Relaxed crystal structures

Ti5Al11 (C2/m), relaxed in r2SCAN:
{"group": "C2/m", "cell": {"a": 9.76, "b": 5.6, "c": 9.818, "beta": 110.54}, "sites": [["Ti", "2a", 0, 0, 0], ["Ti", "2b", 0, 0.5, 0], ["Ti", "2c", 0, 0, 0.5], ["Ti", "4i", 0.2517, 0, 0.2584], ["Al", "2d", 0, 0.5, 0.5], ["Al", "4i", 0.7492, 0, 0.2492], ["Al", "4e", 0.25, 0.25, 0], ["Al", "4f", 0.25, 0.25, 0.5], ["Al", "8j", -0.0017, 0.2463, 0.2461]]}

Ti3Al25 (R-3m), relaxed in r2SCAN:
{"group": "R-3m", "cell": {"a": 5.616, "c": 48.581}, "sites": [["Ti", "3a", 0, 0, 0], ["Al", "9e", 0.5, 0, 0], ["Ti", "6c", 0, 0, 0.2883], ["Al", "18h", 0.4993, 0.5007, 0.2854], ["Al", "6c", 0, 0, 0.4296], ["Al", "18h", 0.4993, 0.5007, 0.4278], ["Al", "6c", 0, 0, 0.1431], ["Al", "18h", 0.5012, 0.4988, 0.1427]]}

Ti2Al2N (P-3m1), relaxed in PBEsol:
{"group": "P-3m1", "cell": {"a": 2.948, "c": 8.996}, "sites": [["N", "1a", 0, 0, 0], ["Ti", "2d", "1/3", "2/3", 0.1298], ["Al", "2d", "2/3", "1/3", 0.3745]]}

Ti5Al7 (C2/m), relaxed in r2SCAN:
{"group": "C2/m", "cell": {"a": 9.824, "b": 5.612, "c": 13.855, "beta": 91.17}, "sites": [["Ti", "4i", 0.8337, 0, 0.0831], ["Ti", "4i", 0.3321, 0, 0.0831], ["Al", "8j", 0.0832, 0.249, 0.0836], ["Ti", "4i", 0.5019, 0, 0.2447], ["Ti", "4i", 0.0011, 0, 0.2569], ["Al", "8j", 0.7515, 0.2496, 0.2503], ["Al", "4i", 0.1671, 0, 0.418], ["Ti", "4i", 0.6667, 0, 0.4204], ["Al", "8j", 0.4175, 0.2456, 0.4143]]}

Ti3Al5 (C2/m), relaxed in r2SCAN:
{"group": "C2/m", "cell": {"a": 9.767, "b": 5.609, "c": 9.877, "beta": 110.46}, "sites": [["Ti", "4i", 0.8735, 0, 0.1161], ["Ti", "4i", 0.3802, 0, 0.1366], ["Al", "8j", 0.1265, 0.2503, 0.1253], ["Al", "4i", 0.626, 0, 0.3767], ["Ti", "4i", 0.127, 0, 0.3813], ["Al", "8j", 0.8743, 0.2454, 0.3713]]}

Ti2Al3 (C2/m), relaxed in PBEsol:
{"group": "C2/m", "cell": {"a": 9.778, "b": 5.586, "c": 23.209, "beta": 99.11}, "sites": [["Ti", "4i", 0.8489, 0, 0.0506], ["Ti", "4i", 0.3496, 0, 0.0498], ["Al", "8j", 0.0992, 0.2498, 0.0501], ["Ti", "4i", 0.5483, 0, 0.1509], ["Ti", "4i", 0.0469, 0, 0.1496], ["Al", "8j", 0.7976, 0.2492, 0.1504], ["Ti", "4i", 0.2475, 0, 0.2473], ["Ti", "4i", 0.7493, 0, 0.2544], ["Al", "8j", 0.4982, 0.2495, 0.2505], ["Al", "4i", 0.9483, 0, 0.3508], ["Ti", "4i", 0.4473, 0, 0.3531], ["Al", "8j", 0.1971, 0.2455, 0.3492], ["Al", "4i", 0.6491, 0, 0.4496], ["Ti", "4i", 0.1481, 0, 0.4506], ["Al", "8j", 0.8984, 0.2502, 0.4505]]}

TiAl2 (C2/m), relaxed in r2SCAN:
{"group": "C2/m", "cell": {"a": 9.759, "b": 5.583, "c": 8.575, "beta": 125.96}, "sites": [["Al", "4i", 0.9146, 0, 0.162], ["Ti", "4i", 0.413, 0, 0.1578], ["Al", "8j", 0.1696, 0.2559, 0.1721], ["Ti", "4i", 0.7605, 0, 0.5221], ["Al", "4h", 0, 0.249, 0.5]]}

TiAl2 (C2/m), relaxed in PBEsol:
{"group": "C2/m", "cell": {"a": 9.722, "b": 5.565, "c": 8.545, "beta": 125.87}, "sites": [["Al", "4i", 0.9144, 0, 0.1613], ["Ti", "4i", 0.4131, 0, 0.158], ["Al", "8j", 0.1696, 0.2561, 0.1724], ["Ti", "4i", 0.7611, 0, 0.5227], ["Al", "4h", 0, 0.2496, 0.5]]}

Ti3Al7 (C2/m), relaxed in PBEsol:
{"group": "C2/m", "cell": {"a": 9.71, "b": 5.571, "c": 11.62, "beta": 98.92}, "sites": [["Al", "4i", 0.8506, 0, 0.1003], ["Ti", "4i", 0.3511, 0, 0.1002], ["Al", "8j", 0.1009, 0.2494, 0.0987], ["Al", "4i", 0.5507, 0, 0.2966], ["Ti", "4i", 0.0514, 0, 0.2939], ["Al", "8j", 0.8018, 0.2559, 0.3025], ["Ti", "4i", 0.2521, 0, 0.514], ["Al", "4h", 0, 0.25, 0.5]]}

Ti3Al7 (C2/m), relaxed in r2SCAN:
{"group": "C2/m", "cell": {"a": 9.74, "b": 5.588, "c": 11.645, "beta": 98.96}, "sites": [["Al", "4i", 0.8508, 0, 0.1], ["Ti", "4i", 0.3513, 0, 0.1001], ["Al", "8j", 0.1009, 0.2494, 0.0986], ["Al", "4i", 0.551, 0, 0.2967], ["Ti", "4i", 0.0517, 0, 0.2939], ["Al", "8j", 0.8021, 0.2557, 0.302], ["Ti", "4i", 0.2517, 0, 0.5136], ["Al", "4h", 0, 0.2507, 0.5]]}

Ti3Al7 (P-4m2), relaxed in r2SCAN:
{"group": "P-4m2", "cell": {"a": 3.925, "c": 20.311}, "sites": [["Al", "2g", 0, 0.5, 0], ["Ti", "2e", 0, 0, 0.0931], ["Al", "2f", 0.5, 0.5, 0.1028], ["Ti", "2g", 0, 0.5, 0.2043], ["Al", "2g", 0, 0.5, 0.8043], ["Al", "2e", 0, 0, 0.2983], ["Al", "2f", 0.5, 0.5, 0.2983], ["Ti", "2g", 0, 0.5, 0.3934], ["Al", "2g", 0, 0.5, 0.6002], ["Al", "1d", 0, 0, 0.5], ["Al", "1c", 0.5, 0.5, 0.5]]}
